Relaxed structures from a DFT study of the aqueous cleavage of the Si-N bond of Si(NH2)2-NH in the ring Si(NH2)2NH(SiH2NH)2 (a cluster model of silicon nitride) by H3PO4; 3 further explicit waters

They can include metastable forms and fragments. Learned potentials proposed many of the starting structures.

The reactants' complex (20 H, 5 N, 7 O, 1 P and 3 Si atoms, singlet), relaxed in B3LYP-D4 in a continuum of water:
36
pbc="F F F"
N 0.143 -0.899 1.483
Si 0.881 0.752 1.216
N -0.257 1.421 0.115
N 2.404 0.552 0.501
Si 3.977 0.766 1.201
N 3.74 0.954 2.9
Si 2.417 1.62 3.781
N 1.047 1.524 2.722
O -0.382 -0.015 -2.257
P -0.781 -1.548 -2.012
O -2.259 -1.482 -1.378
O 0.097 -2.159 -0.954
O -0.813 -2.202 -3.364
O -4.059 -0.484 -3.026
O -2.604 -1.317 -5.165
O -2.676 -0.616 1.251
H 0.192 -1.473 0.596
H -0.875 -0.845 1.699
H -1.241 1.381 0.388
H -0.051 2.367 -0.212
H 2.394 0.273 -0.483
H 4.84 -0.418 0.964
H 4.644 1.936 0.572
H 4.51 0.609 3.477
H 2.245 0.84 5.033
H 2.596 3.043 4.174
H 0.218 2.034 3.038
H -2.191 -0.616 -5.693
H -2.955 -1.08 -1.987
H -0.319 0.52 -1.409
H -3.609 -0.689 -3.887
H -4.095 0.483 -2.979
H -3.296 -1.219 1.688
H -1.887 -1.639 -4.553
H 0.604 -1.424 2.234
H -2.6 -0.949 0.328

The products' complex (20 H, 5 N, 7 O, 1 P and 3 Si atoms, singlet), relaxed in B3LYP-D4 in a continuum of water:
36
pbc="F F F"
N 1.084 -2.128 1.241
Si -0.748 -1.47 1.19
N -2.657 -0.977 1.107
N -0.31 0.154 1.579
Si 1.176 0.997 1.838
N 2.118 1.287 0.408
Si 1.951 2.511 -0.761
N 0.518 2.145 -1.833
O -2.212 -0.168 -1.549
P -1.104 -1.191 -1.821
O -1.492 -2.283 -2.789
O 0.222 -0.5 -2.188
O -0.83 -1.95 -0.403
O 2.527 -1.242 -1.139
O -1.06 -2.625 2.353
O -1.972 2.257 -0.517
H 1.051 -3.147 1.139
H 1.675 -1.794 0.456
H -2.796 -0.478 0.209
H -2.999 -0.39 1.873
H -1.085 0.815 1.516
H 0.828 2.32 2.401
H 2.031 0.21 2.754
H 2.596 0.452 0.047
H 1.636 3.811 -0.142
H 3.101 2.558 -1.681
H 1.665 -1.023 -1.601
H 0.541 2.641 -2.732
H -3.266 -1.8 1.069
H 2.915 -1.977 -1.635
H -1.955 -2.69 2.714
H 0.428 1.093 -2.035
H -2.666 2.806 -0.909
H -2.103 1.343 -0.904
H -0.39 2.386 -1.368
H 1.583 -1.956 2.119

An intermediate (20 H, 5 N, 7 O, 1 P and 3 Si atoms, singlet), relaxed in B3LYP-D4 in a continuum of water:
36
pbc="F F F"
N 1.927 -0.862 -1.173
Si 0.527 0.32 -0.481
N 0.004 0.627 -2.108
N 1.686 1.248 0.41
Si 1.752 2.792 1.185
N 0.262 2.976 2.044
Si -1.018 1.848 1.923
N -1.025 1.374 0.185
O 0.464 -3.293 1.15
P -0.556 -2.493 0.392
O -1.98 -2.546 0.876
O -0.468 -2.953 -1.142
O -0.122 -0.966 0.367
O -2.033 -1.335 -2.579
O 2.963 -2.282 1.169
O -3.285 -0.474 -0.226
H 1.527 -1.615 -1.742
H 2.438 -1.328 -0.4
H -0.547 1.459 -2.312
H 0.657 0.468 -2.873
H 2.609 0.813 0.437
H 2.944 2.779 2.069
H 1.907 3.932 0.242
H 0.055 3.883 2.466
H -0.845 0.595 2.68
H -2.302 2.493 2.264
H -1.86 0.79 -0.018
H 2.051 -2.671 1.23
H -1.151 2.229 -0.371
H -1.102 -2.449 -1.736
H 2.621 -0.383 -1.756
H -1.339 -0.628 -2.534
H 3.023 -1.666 1.914
H -2.668 -1.053 -1.884
H -2.914 -1.256 0.266
H -4.202 -0.374 0.066

An intermediate (20 H, 5 N, 7 O, 1 P and 3 Si atoms, singlet), relaxed in B3LYP-D4 in a continuum of water:
36
pbc="F F F"
N 2.031 -0.093 -2.311
Si 0.997 0.404 -0.63
N 2.39 -0.12 0.258
N 0.648 1.96 -1.319
Si -0.932 2.657 -1.208
N -2.065 1.351 -1.324
Si -1.658 -0.206 -1.925
N -0.25 -0.806 -1.046
O -1.864 1.079 2.417
P -0.731 0.212 1.983
O 0.147 -0.122 3.247
O -1.188 -1.172 1.375
O 0.157 0.872 0.903
O 2.075 -2.882 0.737
O -4.124 1.325 0.91
O 1.564 -2.283 3.322
H 1.454 -0.004 -3.152
H 2.856 0.498 -2.464
H 3.31 -0.127 -0.177
H 2.467 0.197 1.223
H 1.207 2.277 -2.109
H -1.026 3.621 -2.337
H -1.222 3.401 0.041
H -2.878 1.392 -0.697
H -1.324 -0.157 -3.373
H -2.798 -1.13 -1.722
H 0.121 -1.671 -1.451
H -3.317 1.254 1.479
H 0.709 -0.973 3.225
H -0.86 -1.215 0.39
H 2.372 -1.06 -2.295
H 2.17 -1.919 0.5
H -4.488 2.201 1.103
H 1.269 -3.171 0.282
H 1.053 -2.986 3.752
H 1.73 -2.603 2.395

A reactant or product on its own (14 H, 5 N, 4 O, 1 P and 3 Si atoms, singlet), relaxed in B3LYP-D4 in a continuum of water:
27
pbc="F F F"
N 1.187 1.706 -1.272
Si -0.297 1.531 -2.326
N -1.381 0.511 -1.506
Si -1.38 -1.223 -1.423
N -0.83 -1.785 0.114
Si 0.532 -1.304 1.029
N 1.759 -0.921 -0.136
N 0.813 -2.478 2.234
O 0.356 0.092 1.905
P -0.38 1.494 2.076
O 0.235 2.504 1.149
O -0.442 1.806 3.535
O -1.865 1.237 1.486
H 1.957 2.251 -1.679
H 1.543 0.751 -1.007
H -0.807 2.903 -2.49
H 0.186 0.925 -3.578
H -1.896 0.957 -0.739
H -0.498 -1.648 -2.537
H -2.74 -1.779 -1.605
H -1.495 -2.372 0.619
H 1.946 -1.645 -0.832
H 2.655 -0.625 0.255
H 1.332 -2.225 3.073
H 1.008 -3.44 1.966
H 0.909 2.134 -0.343
H -2.407 0.642 2.03
